Relaxed crystal structures

KAlO2 (Pbca), relaxed in r2SCAN+rVV10:
{"group": "Pbca", "cell": {"a": 5.389, "b": 10.831, "c": 15.425}, "sites": [["K", "8c", 0.7548, 0.0116, 0.0619], ["K", "8c", 0.7985, 0.2614, 0.185], ["Al", "8c", 0.2574, 0.0074, 0.1886], ["Al", "8c", 0.283, 0.2622, 0.0637], ["O", "8c", 0.5745, 0.2885, 0.0163], ["O", "8c", 0.1717, 0.4035, 0.1047], ["O", "8c", 0.5516, 0.483, 0.2207], ["O", "8c", 0.3067, 0.1582, 0.1503]]}

KAlO2 (Pna21), relaxed in r2SCAN+rVV10:
{"group": "Pna2_1", "cell": {"a": 5.474, "b": 7.719, "c": 5.43}, "sites": [["K", "4a", 0.4759, 0.1223, 0.495], ["Al", "4a", 0.0364, 0.1249, 0.0089], ["O", "4a", 0.0122, 0.0539, 0.3156], ["O", "4a", 0.3334, 0.2032, 0.9579]]}

BaAlON (Pbca), relaxed in r2SCAN+rVV10:
{"group": "Pbca", "cell": {"a": 5.305, "b": 11.416, "c": 16.048}, "sites": [["Ba", "8c", 0.7492, 0.0139, 0.0647], ["Ba", "8c", 0.8349, 0.2639, 0.1866], ["Al", "8c", 0.2526, 0.0075, 0.1849], ["Al", "8c", 0.3115, 0.2627, 0.065], ["O", "8c", 0.6327, 0.2823, 0.0269], ["N", "8c", 0.1834, 0.4068, 0.0971], ["O", "8c", 0.5643, 0.4747, 0.2224], ["N", "8c", 0.3108, 0.1599, 0.1534]]}

NaAlS2 (Pbca), relaxed in r2SCAN+rVV10:
{"group": "Pbca", "cell": {"a": 6.296, "b": 12.71, "c": 17.39}, "sites": [["Na", "8c", 0.7604, 0.0194, 0.0534], ["Na", "8c", 0.8043, 0.2817, 0.1806], ["Al", "8c", 0.2817, 0.0168, 0.1906], ["Al", "8c", 0.282, 0.2689, 0.067], ["S", "8c", 0.5521, 0.3348, -0.0036], ["S", "8c", 0.0908, 0.4135, 0.0954], ["S", "8c", 0.5657, 0.4765, 0.1964], ["S", "8c", 0.3966, 0.1836, 0.1718]]}

CsKAl2O4 (Pbca), relaxed in r2SCAN+rVV10:
{"group": "Pbca", "cell": {"a": 5.602, "b": 11.2, "c": 15.724}, "sites": [["K", "8c", 0.7564, -0.0004, 0.057], ["Cs", "8c", 0.7715, 0.2526, 0.1826], ["Al", "8c", 0.2653, 0.0061, 0.187], ["Al", "8c", 0.259, 0.258, 0.0616], ["O", "8c", 0.5202, 0.2867, 0.0035], ["O", "8c", 0.1836, 0.3941, 0.1106], ["O", "8c", 0.5263, 0.4951, 0.2287], ["O", "8c", 0.3062, 0.143, 0.1349]]}

KAgAl2S4 (Pbca), relaxed in r2SCAN+rVV10:
{"group": "Pbca", "cell": {"a": 6.4, "b": 12.439, "c": 17.757}, "sites": [["Ag", "8c", 0.7853, -0.0052, 0.0546], ["K", "8c", 0.8014, 0.2571, 0.1616], ["Al", "8c", 0.2649, 0.0252, 0.1902], ["Al", "8c", 0.2517, 0.2798, 0.0657], ["S", "8c", 0.5233, 0.3308, -0.0065], ["S", "8c", 0.1002, 0.4406, 0.0878], ["S", "8c", 0.5787, 0.4847, 0.1982], ["S", "8c", 0.3314, 0.2008, 0.1735]]}

K2NaAgAl4S8 (P212121), relaxed in r2SCAN+rVV10:
{"group": "P2_12_12_1", "cell": {"a": 6.406, "b": 12.599, "c": 17.844}, "sites": [["Ag", "4a", 0.7741, 0.9967, 0.0521], ["Na", "4a", 0.2214, 0.9954, 0.9468], ["K", "4a", 0.8109, 0.2558, 0.1633], ["K", "4a", 0.1864, 0.7365, 0.8333], ["Al", "4a", 0.2639, 0.0231, 0.1883], ["Al", "4a", 0.7376, 0.9778, 0.808], ["Al", "4a", 0.2604, 0.2767, 0.0651], ["Al", "4a", 0.7353, 0.7235, 0.9338], ["S", "4a", 0.526, 0.3306, 0.9922], ["S", "4a", 0.461, 0.6708, 0.0038], ["S", "4a", 0.1111, 0.4346, 0.0907], ["S", "4a", 0.8938, 0.5661, 0.9119], ["S", "4a", 0.5801, 0.4823, 0.2015], ["S", "4a", 0.4188, 0.5137, 0.8039], ["S", "4a", 0.344, 0.1947, 0.1709], ["S", "4a", 0.655, 0.8058, 0.8279]]}

K2NaAgAl4S8 (P21/c), relaxed in r2SCAN+rVV10:
{"group": "P2_1/c", "cell": {"a": 17.763, "b": 6.419, "c": 12.645, "beta": 89.85}, "sites": [["Ag", "4e", 0.051, 0.783, 0.9931], ["Na", "4e", 0.5539, 0.7316, 0.9911], ["K", "4e", 0.1623, 0.8068, 0.2572], ["K", "4e", 0.6662, 0.6836, 0.738], ["Al", "4e", 0.1866, 0.2631, 0.0243], ["Al", "4e", 0.0646, 0.2569, 0.279], ["Al", "4e", 0.6936, 0.2382, 0.9795], ["Al", "4e", 0.567, 0.2284, 0.726], ["S", "4e", 0.9932, 0.528, 0.3297], ["S", "4e", 0.0857, 0.104, 0.4373], ["S", "4e", 0.1946, 0.58, 0.4834], ["S", "4e", 0.1708, 0.3375, 0.1966], ["S", "4e", 0.4966, 0.9569, 0.6715], ["S", "4e", 0.5925, 0.3843, 0.5701], ["S", "4e", 0.7024, 0.9185, 0.5156], ["S", "4e", 0.6727, 0.1471, 0.8099]]}

K3AgAl4O8 (P212121), relaxed in r2SCAN+rVV10:
{"group": "P2_12_12_1", "cell": {"a": 5.327, "b": 10.683, "c": 15.29}, "sites": [["Ag", "4a", 0.7518, 0.0032, 0.0644], ["K", "4a", 0.2198, 0.9989, 0.9427], ["K", "4a", 0.7763, 0.2591, 0.184], ["K", "4a", 0.2121, 0.7395, 0.814], ["Al", "4a", 0.2724, 0.0125, 0.1826], ["Al", "4a", 0.731, 0.9869, 0.8063], ["Al", "4a", 0.2313, 0.2667, 0.0631], ["Al", "4a", 0.726, 0.7373, 0.937], ["O", "4a", 0.463, 0.3018, -0.0146], ["O", "4a", 0.4351, 0.6997, 0.9855], ["O", "4a", 0.1434, 0.408, 0.1117], ["O", "4a", 0.8598, 0.5949, 0.8998], ["O", "4a", 0.5462, 0.487, 0.2227], ["O", "4a", 0.4536, 0.5085, 0.7889], ["O", "4a", 0.3301, 0.1649, 0.1456], ["O", "4a", 0.6868, 0.8343, 0.8461]]}

RbK2AgAl4O8 (P212121), relaxed in r2SCAN+rVV10:
{"group": "P2_12_12_1", "cell": {"a": 5.353, "b": 10.773, "c": 15.368}, "sites": [["Ag", "4a", 0.7542, 0.0024, 0.0665], ["K", "4a", 0.2228, 1.0017, 0.9434], ["K", "4a", 0.7715, 0.2567, 0.1848], ["Rb", "4a", 0.2177, 0.745, 0.8114], ["Al", "4a", 0.2764, 0.0105, 0.1804], ["Al", "4a", 0.7305, 0.9893, 0.8057], ["Al", "4a", 0.2283, 0.2642, 0.0621], ["Al", "4a", 0.7302, 0.7396, 0.9383], ["O", "4a", 0.4545, 0.3026, 0.9836], ["O", "4a", 0.4405, 0.6992, 0.9851], ["O", "4a", 0.1417, 0.3994, 0.1174], ["O", "4a", 0.8584, 0.5984, 0.9003], ["O", "4a", 0.543, 0.4851, 0.2252], ["O", "4a", 0.459, 0.5005, 0.7887], ["O", "4a", 0.3441, 0.1572, 0.1374], ["O", "4a", 0.6956, 0.8403, 0.85]]}

K3AgAl4O8 (P21/c), relaxed in r2SCAN+rVV10:
{"group": "P2_1/c", "cell": {"a": 14.926, "b": 5.377, "c": 10.852, "beta": 89.98}, "sites": [["Ag", "4e", 0.0499, 0.7674, 0.9898], ["K", "4e", 0.1784, 0.7878, 0.2517], ["K", "4e", 0.5612, 0.751, 0.9874], ["K", "4e", 0.6838, 0.7147, 0.7348], ["Al", "4e", 0.1798, 0.252, 0.0191], ["Al", "4e", 0.061, 0.2725, 0.272], ["Al", "4e", 0.6976, 0.2465, 0.9948], ["Al", "4e", 0.5669, 0.2237, 0.7413], ["O", "4e", 0.0176, 0.5703, 0.2913], ["O", "4e", 0.0915, 0.156, 0.4195], ["O", "4e", 0.2041, 0.5644, 0.4858], ["O", "4e", 0.1547, 0.2851, 0.176], ["O", "4e", 0.5109, 0.9451, 0.7075], ["O", "4e", 0.6154, 0.3318, 0.6039], ["O", "4e", 0.7252, 0.9371, 0.5112], ["O", "4e", 0.6516, 0.1762, 0.8499]]}

K3AgAl4O8 (P21), relaxed in r2SCAN+rVV10:
{"group": "P2_1", "cell": {"a": 14.929, "b": 5.417, "c": 5.458, "beta": 91.07}, "sites": [["Ag", "2a", 0.0484, 0.495, 0.4583], ["K", "2a", 0.1782, 0.5114, 0.9636], ["K", "2a", 0.3169, 1.0043, 0.0343], ["K", "2a", 0.4424, 0.9939, 0.52], ["Al", "2a", 0.061, 0.0115, 0.0523], ["Al", "2a", 0.1799, 0.0203, 0.5518], ["Al", "2a", 0.3016, 0.5194, 0.4676], ["Al", "2a", 0.4323, 0.4984, 0.9651], ["O", "2a", 0.0205, 0.3127, 0.066], ["O", "2a", 0.2044, 0.3323, 0.4807], ["O", "2a", 0.2747, 0.8321, 0.5159], ["O", "2a", 0.4837, 0.7873, 0.9542], ["O", "2a", 0.092, 0.9155, 0.3538], ["O", "2a", 0.1539, 1.0052, 0.8633], ["O", "2a", 0.3456, 0.4956, 0.174], ["O", "2a", 0.3861, 0.4254, 0.6764]]}

K2NaAgAl4S8 (P-1), relaxed in r2SCAN+rVV10:
{"group": "P-1", "cell": {"a": 7.285, "b": 7.145, "c": 13.868, "alpha": 97.63, "beta": 97.59, "gamma": 90.01}, "sites": [["Ag", "2i", 0.7806, 0.154, 0.1249], ["Na", "2i", 0.7777, 0.6571, 0.1195], ["K", "2i", 0.8468, 0.2233, 0.383], ["K", "2i", 0.3445, 0.2238, 0.383], ["Al", "2i", 0.2841, 0.9078, 0.1366], ["Al", "2i", 0.0846, 0.7057, 0.3259], ["Al", "2i", 0.5779, 0.7059, 0.3264], ["Al", "2i", 0.2833, 0.4101, 0.1336], ["S", "2i", 0.5604, 0.4257, 0.2302], ["S", "2i", 0.0543, 0.9403, 0.2323], ["S", "2i", 0.3562, 0.7298, 0.427], ["S", "2i", 0.2597, 0.6369, 0.0352], ["S", "2i", 0.2596, 0.1301, 0.0372], ["S", "2i", 0.856, 0.7284, 0.423], ["S", "2i", 0.0537, 0.4258, 0.2295], ["S", "2i", 0.5612, 0.9408, 0.233]]}
